Relaxed structures: BaSr4

In BaSr4, every Ba atom was replaced by K, Ca or La. Each began in the structure of BaSr4, and the atoms and the lattice relaxed within its symmetry.

BaSr4 (R-3m), relaxed in r2SCAN (our DFT code):
{"group": "R-3m", "cell": {"a": 6.884, "c": 20.982}, "sites": [["Ba", "3a", 0, 0, 0], ["Sr", "6c", 0, 0, 0.2013], ["Sr", "6c", 0, 0, 0.401]]}

BaSr4 (R-3m), relaxed in PBEsol (our DFT code):
{"group": "R-3m", "cell": {"a": 6.675, "c": 20.414}, "sites": [["Ba", "3a", 0, 0, 0], ["Sr", "6c", 0, 0, 0.2013], ["Sr", "6c", 0, 0, 0.4006]]}

BaSr4 (R-3m), relaxed in LDA (GPAW):
{"group": "R-3m", "cell": {"a": 6.52, "c": 19.952}, "sites": [["Ba", "3a", 0, 0, 0], ["Sr", "6c", 0, 0, 0.201], ["Sr", "6c", 0, 0, 0.4004]]}

BaSr4 (R-3m), relaxed in OFR2 (VASP):
{"group": "R-3m", "cell": {"a": 6.785, "c": 20.704}, "sites": [["Ba", "3a", 0, 0, 0], ["Sr", "6c", 0, 0, 0.2015], ["Sr", "6c", 0, 0, 0.401]]}

BaSr4 (R-3m), relaxed in r2SCAN+SOC (our DFT code):
{"group": "R-3m", "cell": {"a": 6.883, "c": 20.98}, "sites": [["Ba", "3a", 0, 0, 0], ["Sr", "6c", 0, 0, 0.2014], ["Sr", "6c", 0, 0, 0.401]]}

BaSr4 (R-3m), relaxed in HSE06 (our DFT code):
{"group": "R-3m", "cell": {"a": 6.939, "c": 21.106}, "sites": [["Ba", "3a", 0, 0, 0], ["Sr", "6c", 0, 0, 0.2019], ["Sr", "6c", 0, 0, 0.4011]]}

BaSr4 (R-3m), relaxed in AM05 (SIESTA):
{"group": "R-3m", "cell": {"a": 6.624, "c": 20.27}, "sites": [["Ba", "3a", 0, 0, 0], ["Sr", "6c", 0, 0, 0.2008], ["Sr", "6c", 0, 0, 0.4003]]}

KSr4 (R-3m), unstable to distortion according to a learned potential, relaxed in PBEsol (our DFT code):
{"group": "R-3m", "cell": {"a": 6.758, "c": 20.693}, "sites": [["K", "3a", 0, 0, 0], ["Sr", "6c", 0, 0, 0.1954], ["Sr", "6c", 0, 0, 0.401]]}

KSr4 (R-3m), unstable to distortion according to a learned potential, relaxed in r2SCAN+SOC (our DFT code):
{"group": "R-3m", "cell": {"a": 6.939, "c": 21.216}, "sites": [["K", "3a", 0, 0, 0], ["Sr", "6c", 0, 0, 0.1949], ["Sr", "6c", 0, 0, 0.4006]]}

KSr4 (R-3m), unstable to distortion according to a learned potential, relaxed in HSE06 (our DFT code):
{"group": "R-3m", "cell": {"a": 6.963, "c": 21.402}, "sites": [["K", "3a", 0, 0, 0], ["Sr", "6c", 0, 0, 0.1956], ["Sr", "6c", 0, 0, 0.4006]]}

CaSr4 (R-3m), relaxed in r2SCAN (our DFT code):
{"group": "R-3m", "cell": {"a": 6.722, "c": 20.392}, "sites": [["Ca", "3a", 0, 0, 0], ["Sr", "6c", 0, 0, 0.1973], ["Sr", "6c", 0, 0, 0.3975]]}

CaSr4 (R-3m), relaxed in PBEsol (our DFT code):
{"group": "R-3m", "cell": {"a": 6.51, "c": 19.888}, "sites": [["Ca", "3a", 0, 0, 0], ["Sr", "6c", 0, 0, 0.1976], ["Sr", "6c", 0, 0, 0.3981]]}

CaSr4 (R-3m), relaxed in r2SCAN+SOC (our DFT code):
{"group": "R-3m", "cell": {"a": 6.721, "c": 20.389}, "sites": [["Ca", "3a", 0, 0, 0], ["Sr", "6c", 0, 0, 0.1973], ["Sr", "6c", 0, 0, 0.3975]]}

CaSr4 (R-3m), relaxed in HSE06 (our DFT code):
{"group": "R-3m", "cell": {"a": 6.819, "c": 20.434}, "sites": [["Ca", "3a", 0, 0, 0], ["Sr", "6c", 0, 0, 0.1969], ["Sr", "6c", 0, 0, 0.3973]]}

LaSr4 (R-3m), relaxed in r2SCAN (our DFT code):
{"group": "R-3m", "cell": {"a": 6.593, "c": 20.073}, "sites": [["La", "3a", 0, 0, 0], ["Sr", "6c", 0, 0, 0.1989], ["Sr", "6c", 0, 0, 0.396]]}

LaSr4 (R-3m), relaxed in PBEsol (our DFT code):
{"group": "R-3m", "cell": {"a": 6.421, "c": 19.578}, "sites": [["La", "3a", 0, 0, 0], ["Sr", "6c", 0, 0, 0.1997], ["Sr", "6c", 0, 0, 0.3963]]}

LaSr4 (R-3m), relaxed in LDA (GPAW):
{"group": "R-3m", "cell": {"a": 6.288, "c": 19.18}, "sites": [["La", "3a", 0, 0, 0], ["Sr", "6c", 0, 0, 0.1995], ["Sr", "6c", 0, 0, 0.3963]]}

LaSr4 (R-3m), relaxed in OFR2 (VASP):
{"group": "R-3m", "cell": {"a": 6.52, "c": 19.866}, "sites": [["La", "3a", 0, 0, 0], ["Sr", "6c", 0, 0, 0.1996], ["Sr", "6c", 0, 0, 0.3965]]}

LaSr4 (R-3m), relaxed in r2SCAN+SOC (our DFT code):
{"group": "R-3m", "cell": {"a": 6.593, "c": 20.073}, "sites": [["La", "3a", 0, 0, 0], ["Sr", "6c", 0, 0, 0.1989], ["Sr", "6c", 0, 0, 0.396]]}

LaSr4 (R-3m), relaxed in HSE06 (our DFT code):
{"group": "R-3m", "cell": {"a": 6.626, "c": 20.182}, "sites": [["La", "3a", 0, 0, 0], ["Sr", "6c", 0, 0, 0.1988], ["Sr", "6c", 0, 0, 0.3956]]}

LaSr4 (R-3m), relaxed in AM05 (SIESTA):
{"group": "R-3m", "cell": {"a": 6.407, "c": 19.499}, "sites": [["La", "3a", 0, 0, 0], ["Sr", "6c", 0, 0, 0.1982], ["Sr", "6c", 0, 0, 0.396]]}

CaSr4 (R-3m), held on the lattice of BaSr4, relaxed in r2SCAN (our DFT code):
{"group": "R-3m", "cell": {"a": 6.883, "c": 20.981}, "sites": [["Ca", "3a", 0, 0, 0], ["Sr", "6c", 0, 0, 0.1969], ["Sr", "6c", 0, 0, 0.3972]]}

CaSr4 (R-3m), held on the lattice of BaSr4, relaxed in PBEsol (our DFT code):
{"group": "R-3m", "cell": {"a": 6.675, "c": 20.414}, "sites": [["Ca", "3a", 0, 0, 0], ["Sr", "6c", 0, 0, 0.1974], ["Sr", "6c", 0, 0, 0.3979]]}

CaSr4 (R-3m), held on the lattice of BaSr4, relaxed in r2SCAN+SOC (our DFT code):
{"group": "R-3m", "cell": {"a": 6.883, "c": 20.98}, "sites": [["Ca", "3a", 0, 0, 0], ["Sr", "6c", 0, 0, 0.1969], ["Sr", "6c", 0, 0, 0.3972]]}

CaSr4 (R-3m), held on the lattice of BaSr4, relaxed in HSE06 (our DFT code):
{"group": "R-3m", "cell": {"a": 6.939, "c": 21.107}, "sites": [["Ca", "3a", 0, 0, 0], ["Sr", "6c", 0, 0, 0.1968], ["Sr", "6c", 0, 0, 0.3972]]}
